Relaxed structures: TaSnSe2

Films of TaSnSe2 with (11-20) faces were cut to different thicknesses. Each has the bulk's composition, and bare surfaces. Indices refer to the conventional cell of the ordered crystal (P-6m2). The in-plane lattice was held at the bulk's, and all atoms relaxed.

TaSnSe2 (P-6m2), relaxed in r2SCAN+SOC:
{"group": "P-6m2", "cell": {"a": 3.434, "c": 9.25}, "sites": [["Se", "2g", 0, 0, 0.3204], ["Sn", "1a", 0, 0, 0], ["Ta", "1d", "1/3", "2/3", 0.5]]}

The (11-20) surface of TaSnSe2 (P-6m2), 5.1 Å film, relaxed in r2SCAN:
12
Lattice="9.2435 0 0 0 5.948 0 0 0 16.3905" pbc="T T F"
Se 2.913 3.041 6.247
Se 6.331 3.041 6.247
Sn 0 2.752 6.695
Ta 4.622 1.341 6.87
Ta 4.622 3.81 8.195
Sn 0 5.787 8.195
Se 2.903 5.845 8.195
Se 6.341 5.845 8.195
Ta 4.622 1.341 9.52
Sn 0 2.752 9.695
Se 2.913 3.041 10.143
Se 6.331 3.041 10.143

The (11-20) surface of TaSnSe2 (P-6m2), 5.1 Å film, relaxed in PBEsol:
12
Lattice="9.1917 0 0 0 5.8694 0 0 0 16.3905" pbc="T T F"
Se 2.921 2.996 6.255
Se 6.271 2.996 6.255
Sn 0 2.789 6.71
Ta 4.596 1.246 6.882
Ta 4.596 3.766 8.195
Sn 0 5.749 8.195
Se 2.844 5.759 8.195
Se 6.347 5.759 8.195
Ta 4.596 1.246 9.509
Sn 0 2.789 9.681
Se 2.921 2.996 10.135
Se 6.271 2.996 10.135

The (11-20) surface of TaSnSe2 (P-6m2), 5.1 Å film, relaxed in r2SCAN+SOC:
12
Lattice="9.2516 0 0 0 5.9475 0 0 0 16.3905" pbc="T T F"
Se 2.916 3.042 6.25
Se 6.336 3.042 6.25
Sn 0 2.74 6.696
Ta 4.626 1.346 6.869
Ta 4.626 3.819 8.195
Sn 0 5.783 8.195
Se 2.909 5.845 8.195
Se 6.343 5.845 8.195
Ta 4.626 1.346 9.521
Sn 0 2.74 9.695
Se 2.916 3.042 10.14
Se 6.336 3.042 10.14

The (11-20) surface of TaSnSe2 (P-6m2), 6.8 Å film, relaxed in r2SCAN:
16
Lattice="9.2435 0 0 0 5.948 0 0 0 18.0858" pbc="T T F"
Se 2.865 3.057 6.311
Se 6.379 3.057 6.311
Ta 4.622 1.416 6.911
Sn 0 2.735 7.014
Sn 0 5.706 8.058
Se 2.916 5.915 8.102
Se 6.327 5.915 8.102
Ta 4.622 3.922 8.229
Ta 4.622 0.948 9.856
Sn 0 2.732 10.028
Se 2.916 2.941 9.983
Se 6.327 2.941 9.983
Sn 0 5.709 11.072
Ta 4.622 4.39 11.175
Se 2.865 0.083 11.775
Se 6.379 0.083 11.775

The (11-20) surface of TaSnSe2 (P-6m2), 6.8 Å film, relaxed in PBEsol:
16
Lattice="9.1917 0 0 0 5.8694 0 0 0 18.0858" pbc="T T F"
Se 2.88 3.004 6.371
Se 6.312 3.004 6.371
Ta 4.596 1.291 6.94
Sn 0 2.756 6.985
Sn 0 5.69 8.091
Se 2.858 5.828 8.145
Se 6.333 5.828 8.145
Ta 4.596 3.902 8.242
Ta 4.596 0.967 9.844
Se 2.858 2.894 9.941
Se 6.333 2.894 9.941
Sn 0 2.756 9.995
Ta 4.596 4.226 11.146
Sn 0 5.691 11.1
Se 2.88 0.069 11.715
Se 6.312 0.069 11.715

The (11-20) surface of TaSnSe2 (P-6m2), 6.8 Å film, relaxed in r2SCAN+SOC:
16
Lattice="9.2516 0 0 0 5.9475 0 0 0 18.0858" pbc="T T F"
Se 2.865 3.057 6.309
Se 6.387 3.057 6.309
Ta 4.626 1.427 6.905
Sn 0 2.729 7.013
Sn 0 5.701 8.054
Se 2.925 5.914 8.099
Se 6.326 5.914 8.099
Ta 4.626 3.92 8.227
Ta 4.626 0.946 9.859
Sn 0 2.727 10.032
Se 2.925 2.94 9.986
Se 6.326 2.94 9.986
Sn 0 5.703 11.072
Ta 4.626 4.401 11.181
Se 2.865 0.084 11.776
Se 6.387 0.084 11.776

The (11-20) surface of TaSnSe2 (P-6m2), 8.5 Å film, relaxed in r2SCAN:
20
Lattice="9.2435 0 0 0 5.948 0 0 0 19.781" pbc="T T F"
Se 2.849 3.061 6.185
Se 6.394 3.061 6.185
Ta 4.622 1.507 6.835
Sn 0 2.697 6.943
Se 2.975 5.924 8.137
Se 6.268 5.924 8.137
Ta 4.622 3.858 8.203
Sn 0 5.713 8.271
Ta 4.622 1.1 9.891
Sn 0 2.72 9.891
Se 2.9 3.024 9.891
Se 6.343 3.024 9.891
Sn 0 5.713 11.51
Ta 4.622 3.858 11.578
Se 2.975 5.924 11.644
Se 6.268 5.924 11.644
Sn 0 2.697 12.838
Ta 4.622 1.507 12.946
Se 2.849 3.061 13.596
Se 6.394 3.061 13.596

The (11-20) surface of TaSnSe2 (P-6m2), 8.5 Å film, relaxed in PBEsol:
20
Lattice="9.1917 0 0 0 5.8694 0 0 0 19.781" pbc="T T F"
Se 2.861 3.03 6.261
Se 6.331 3.03 6.261
Ta 4.596 1.401 6.893
Sn 0 2.682 6.96
Ta 4.596 3.839 8.212
Se 2.913 5.843 8.172
Se 6.279 5.843 8.172
Sn 0 5.633 8.289
Ta 4.596 1.082 9.891
Sn 0 2.72 9.891
Se 2.881 2.991 9.891
Se 6.311 2.991 9.891
Sn 0 5.633 11.492
Ta 4.596 3.839 11.569
Se 2.913 5.843 11.609
Se 6.279 5.843 11.609
Sn 0 2.682 12.821
Ta 4.596 1.401 12.888
Se 2.861 3.03 13.52
Se 6.331 3.03 13.52

The (11-20) surface of TaSnSe2 (P-6m2), 8.5 Å film, relaxed in r2SCAN+SOC:
20
Lattice="9.2516 0 0 0 5.9475 0 0 0 19.781" pbc="T T F"
Se 2.857 3.06 6.197
Se 6.395 3.06 6.197
Ta 4.626 1.498 6.842
Sn 0 2.702 6.946
Se 2.976 5.921 8.139
Se 6.276 5.921 8.139
Ta 4.626 3.864 8.205
Sn 0 5.713 8.274
Ta 4.626 1.098 9.891
Sn 0 2.728 9.891
Se 2.905 3.022 9.891
Se 6.347 3.022 9.891
Sn 0 5.713 11.507
Ta 4.626 3.864 11.576
Se 2.976 5.921 11.642
Se 6.276 5.921 11.642
Sn 0 2.702 12.835
Ta 4.626 1.498 12.939
Se 2.857 3.06 13.584
Se 6.395 3.06 13.584

The (11-20) surface of TaSnSe2 (P-6m2), 10.2 Å film, relaxed in r2SCAN:
24
Lattice="9.2435 0 0 0 5.948 0 0 0 21.4763" pbc="T T F"
Se 2.818 3.053 6.21
Se 6.426 3.053 6.21
Ta 4.622 1.512 6.808
Sn 0 2.787 7.128
Se 2.973 5.889 8.047
Se 6.27 5.889 8.047
Ta 4.622 3.838 8.177
Sn 0 5.784 8.246
Ta 4.622 1.011 9.836
Se 2.949 2.99 9.946
Se 6.294 2.99 9.946
Sn 0 2.84 10.165
Sn 0 5.814 11.312
Se 2.949 0.016 11.53
Se 6.294 0.016 11.53
Ta 4.622 3.985 11.64
Sn 0 2.81 13.23
Ta 4.622 0.864 13.299
Se 2.973 2.915 13.429
Se 6.27 2.915 13.429
Sn 0 5.761 14.348
Ta 4.622 4.486 14.668
Se 2.818 0.079 15.266
Se 6.426 0.079 15.266

The (11-20) surface of TaSnSe2 (P-6m2), 10.2 Å film, relaxed in PBEsol:
24
Lattice="9.1917 0 0 0 5.8694 0 0 0 21.4763" pbc="T T F"
Se 2.83 3.021 6.289
Se 6.362 3.021 6.289
Ta 4.596 1.403 6.86
Sn 0 2.758 7.107
Se 2.914 5.811 8.097
Se 6.277 5.811 8.097
Ta 4.596 3.812 8.194
Sn 0 5.71 8.254
Ta 4.596 1.004 9.837
Se 2.922 2.96 9.949
Se 6.269 2.96 9.949
Sn 0 2.815 10.133
Sn 0 5.749 11.343
Se 2.922 0.025 11.527
Se 6.269 0.025 11.527
Ta 4.596 3.939 11.64
Sn 0 2.776 13.222
Ta 4.596 0.877 13.283
Se 2.914 2.877 13.38
Se 6.277 2.877 13.38
Sn 0 5.693 14.37
Ta 4.596 4.337 14.616
Se 2.83 0.086 15.187
Se 6.362 0.086 15.187

The (11-20) surface of TaSnSe2 (P-6m2), 10.2 Å film, relaxed in r2SCAN+SOC:
24
Lattice="9.2516 0 0 0 5.9475 0 0 0 21.4763" pbc="T T F"
Se 2.824 3.053 6.218
Se 6.428 3.053 6.218
Ta 4.626 1.507 6.813
Sn 0 2.788 7.134
Se 2.976 5.889 8.049
Se 6.276 5.889 8.049
Ta 4.626 3.843 8.179
Sn 0 5.783 8.242
Ta 4.626 1.01 9.837
Se 2.954 2.988 9.946
Se 6.298 2.988 9.946
Sn 0 2.841 10.169
Sn 0 5.815 11.307
Se 2.954 0.015 11.531
Se 6.298 0.015 11.531
Ta 4.626 3.984 11.639
Sn 0 2.809 13.234
Ta 4.626 0.869 13.298
Se 2.976 2.916 13.427
Se 6.276 2.916 13.427
Sn 0 5.761 14.342
Ta 4.626 4.481 14.664
Se 2.824 0.079 15.258
Se 6.428 0.079 15.258
